Relaxed structures: P42/mnm GeO2(100) on Fm-3m CaS(100)

4 cells of GeO2(100) on 3 of CaS(100), with [001] along [001]; the film is strained by −1.1% and −3.1% in the plane and +2.3% along its normal. The learned potential PET-MAD placed the film on the substrate, for up to three pairs of terminations. DFT then relaxed up to 6 Å on each side of the interface, with the rest of the substrate held and the rest of the film rigid, and the same atoms of each slab alone.

The interface (21 Ca, 32 Ge, 64 O and 21 S atoms), relaxed in r2SCAN+rVV10:
138
Lattice="4.0193 4.0193 0 -8.0386 4.0193 0 0 0 51.2" pbc="T T F"
S -2.006 2.008 6.775
S -6.026 6.027 6.775
S -2.007 6.027 6.775
Ca -4.016 4.017 6.856
Ca 0.003 4.017 6.856
Ca -4.016 8.036 6.856
S 0 -0.001 9.649
Ca -2.007 2.009 9.615
S -4.019 4.019 9.649
S 0.001 4.019 9.649
Ca -6.027 6.028 9.615
Ca -2.007 6.028 9.615
Ca 0 0 12.472
S -2.01 2.01 12.472
S 2.01 2.01 12.472
Ca -4.019 4.019 12.472
Ca 0 4.019 12.472
S -2.01 6.029 12.472
S 0 0 15.314
Ca -2.01 2.01 15.314
Ca 2.01 2.01 15.314
S -4.019 4.019 15.314
S 0 4.019 15.314
Ca -2.01 6.029 15.314
Ca 0 0 18.156
S -2.01 2.01 18.156
S 2.01 2.01 18.156
Ca -4.019 4.019 18.156
Ca 0 4.019 18.156
S -2.01 6.029 18.156
Ca -1.996 1.999 21.01
Ca 2 2.021 20.999
S -4.015 4.018 21.004
S -0.012 4.034 21.006
Ca -2.014 6.035 21.021
S -4.011 8.033 21.004
S -1.987 1.991 23.833
S 1.991 2.031 23.785
Ca -4.015 4.021 23.782
Ca -0.015 4.04 23.85
Ca -8.029 4.016 23.872
S -2.019 6.042 23.924
O -0.439 4.505 26.608
O -5.516 5.562 26.687
O -3.576 7.64 26.692
O -2.623 2.671 26.781
Ge -1.135 3.185 27.657
Ge -6.157 4.187 27.657
Ge 0.882 5.201 27.655
Ge -4.141 6.201 27.657
O -1.365 1.414 28.381
O 0.628 3.44 28.429
O -4.393 4.439 28.44
O -2.375 6.44 28.381
O -1.91 3.99 29.112
O -6.949 4.982 29.108
O 0.079 5.977 29.112
O -4.936 6.994 29.108
Ge -0.576 0.621 29.895
Ge 1.432 2.633 29.9
Ge -3.588 3.636 29.896
Ge -1.58 5.648 29.905
O -0.198 2.247 30.722
O -5.219 3.253 30.725
O 1.818 4.262 30.722
O -3.204 5.268 30.725
O -2.708 2.754 31.32
O -0.697 4.763 31.327
O -5.722 5.768 31.321
O -3.712 7.778 31.323
Ge -1.081 3.137 32.149
Ge -6.106 4.142 32.149
Ge 0.928 5.146 32.149
Ge -4.096 6.151 32.149
O -1.482 1.532 33.002
O 0.527 3.541 33.002
O -4.497 4.546 33.002
O -2.487 6.556 33.002
O 1.03 1.03 33.546
O -3.994 2.034 33.546
O 3.039 3.039 33.546
O -1.985 4.044 33.546
Ge -0.579 0.624 34.399
Ge 1.431 2.633 34.399
Ge -3.594 3.638 34.399
Ge -1.584 5.648 34.399
O -0.18 2.232 35.251
O -5.204 3.236 35.251
O 1.83 4.241 35.251
O -3.194 5.246 35.251
O -2.692 2.735 35.798
O -0.682 4.744 35.798
O -5.707 5.749 35.798
O -3.697 7.759 35.798
Ge -1.081 3.137 36.649
Ge -6.106 4.142 36.649
Ge 0.928 5.146 36.649
Ge -4.096 6.151 36.649
O -1.482 1.532 37.502
O 0.527 3.541 37.502
O -4.497 4.546 37.502
O -2.487 6.556 37.502
O 1.03 1.03 38.046
O -3.994 2.034 38.046
O 3.039 3.039 38.046
O -1.985 4.044 38.046
Ge -0.579 0.624 38.899
Ge 1.431 2.633 38.899
Ge -3.594 3.638 38.899
Ge -1.584 5.648 38.899
O -0.192 2.247 39.73
O -5.216 3.252 39.73
O 1.818 4.257 39.73
O -3.206 5.262 39.73
O -2.704 2.748 40.326
O -0.694 4.757 40.326
O -5.718 5.762 40.326
O -3.708 7.772 40.326
Ge -1.078 3.131 41.151
Ge -6.102 4.136 41.151
Ge 0.931 5.141 41.151
Ge -4.093 6.146 41.151
O -1.42 1.463 41.939
O 0.59 3.473 41.939
O -4.434 4.478 41.939
O -2.425 6.487 41.939
O -1.874 3.928 42.64
O -6.898 4.933 42.64
O 0.136 5.938 42.64
O -4.888 6.943 42.64
Ge -0.629 0.671 43.394
Ge 1.381 2.681 43.394
Ge -3.644 3.686 43.394
Ge -1.634 5.696 43.394
O -0.011 2.063 44.364
O -5.035 3.068 44.364
O 1.999 4.073 44.364
O -3.025 5.078 44.364

The strained slab of P42/mnm GeO2(100) alone (32 Ge and 64 O atoms), relaxed in r2SCAN+rVV10:
96
Lattice="4.0193 4.0193 0 -8.0386 4.0193 0 0 0 30.72" pbc="T T F"
O -2.538 2.589 6.532
O -0.528 4.598 6.532
O -5.554 5.602 6.53
O -3.544 7.612 6.53
Ge -1.141 3.202 7.495
Ge -6.167 4.206 7.494
Ge 0.868 5.211 7.495
Ge -4.158 6.215 7.494
O -4.396 4.444 8.247
O -2.386 6.454 8.248
O -1.381 1.431 8.251
O 0.63 3.441 8.25
O -3.939 1.979 8.949
O -1.929 3.988 8.95
O -6.954 4.994 8.948
O -4.944 7.004 8.949
Ge -0.585 0.634 9.735
Ge 1.425 2.644 9.734
Ge -3.601 3.65 9.734
Ge -1.591 5.66 9.734
O -0.201 2.261 10.56
O -5.226 3.266 10.562
O 1.808 4.271 10.56
O -3.216 5.276 10.561
O -2.718 2.766 11.158
O -0.708 4.775 11.158
O -5.731 5.779 11.16
O -3.721 7.788 11.159
Ge -1.091 3.148 11.985
Ge -6.115 4.153 11.985
Ge 0.919 5.158 11.985
Ge -4.105 6.163 11.985
O -1.492 1.543 12.837
O 0.518 3.553 12.837
O -4.506 4.558 12.837
O -2.497 6.567 12.837
O 1.02 1.041 13.382
O -4.004 2.046 13.382
O 3.03 3.051 13.382
O -1.994 4.056 13.382
Ge -0.589 0.635 14.235
Ge 1.421 2.645 14.235
Ge -3.603 3.649 14.235
Ge -1.593 5.659 14.235
O -0.189 2.243 15.086
O -5.213 3.248 15.086
O 1.821 4.253 15.086
O -3.204 5.257 15.086
O -2.701 2.746 15.634
O -0.692 4.755 15.634
O -5.716 5.76 15.634
O -3.706 7.77 15.634
Ge -1.091 3.148 16.484
Ge -6.115 4.153 16.484
Ge 0.919 5.158 16.484
Ge -4.105 6.163 16.484
O -1.492 1.543 17.337
O 0.518 3.553 17.337
O -4.506 4.558 17.337
O -2.497 6.567 17.337
O 1.02 1.041 17.881
O -4.004 2.046 17.881
O 3.03 3.051 17.881
O -1.994 4.056 17.881
Ge -0.589 0.635 18.734
Ge 1.421 2.645 18.734
Ge -3.603 3.649 18.734
Ge -1.593 5.659 18.734
O -0.201 2.258 19.565
O -5.225 3.263 19.565
O 1.808 4.268 19.565
O -3.216 5.273 19.565
O -2.713 2.759 20.162
O -0.703 4.769 20.162
O -5.728 5.773 20.162
O -3.718 7.783 20.162
Ge -1.088 3.143 20.986
Ge -6.112 4.147 20.986
Ge 0.922 5.152 20.986
Ge -4.102 6.157 20.986
O -1.429 1.475 21.775
O 0.58 3.484 21.775
O -4.444 4.489 21.775
O -2.434 6.499 21.775
O -1.883 3.939 22.476
O -6.907 4.944 22.476
O 0.126 5.949 22.476
O -4.898 6.954 22.476
Ge -0.638 0.683 23.229
Ge 1.371 2.692 23.229
Ge -3.653 3.697 23.229
Ge -1.643 5.707 23.229
O -0.02 2.075 24.2
O -5.045 3.08 24.2
O 1.989 4.084 24.2
O -3.035 5.089 24.2
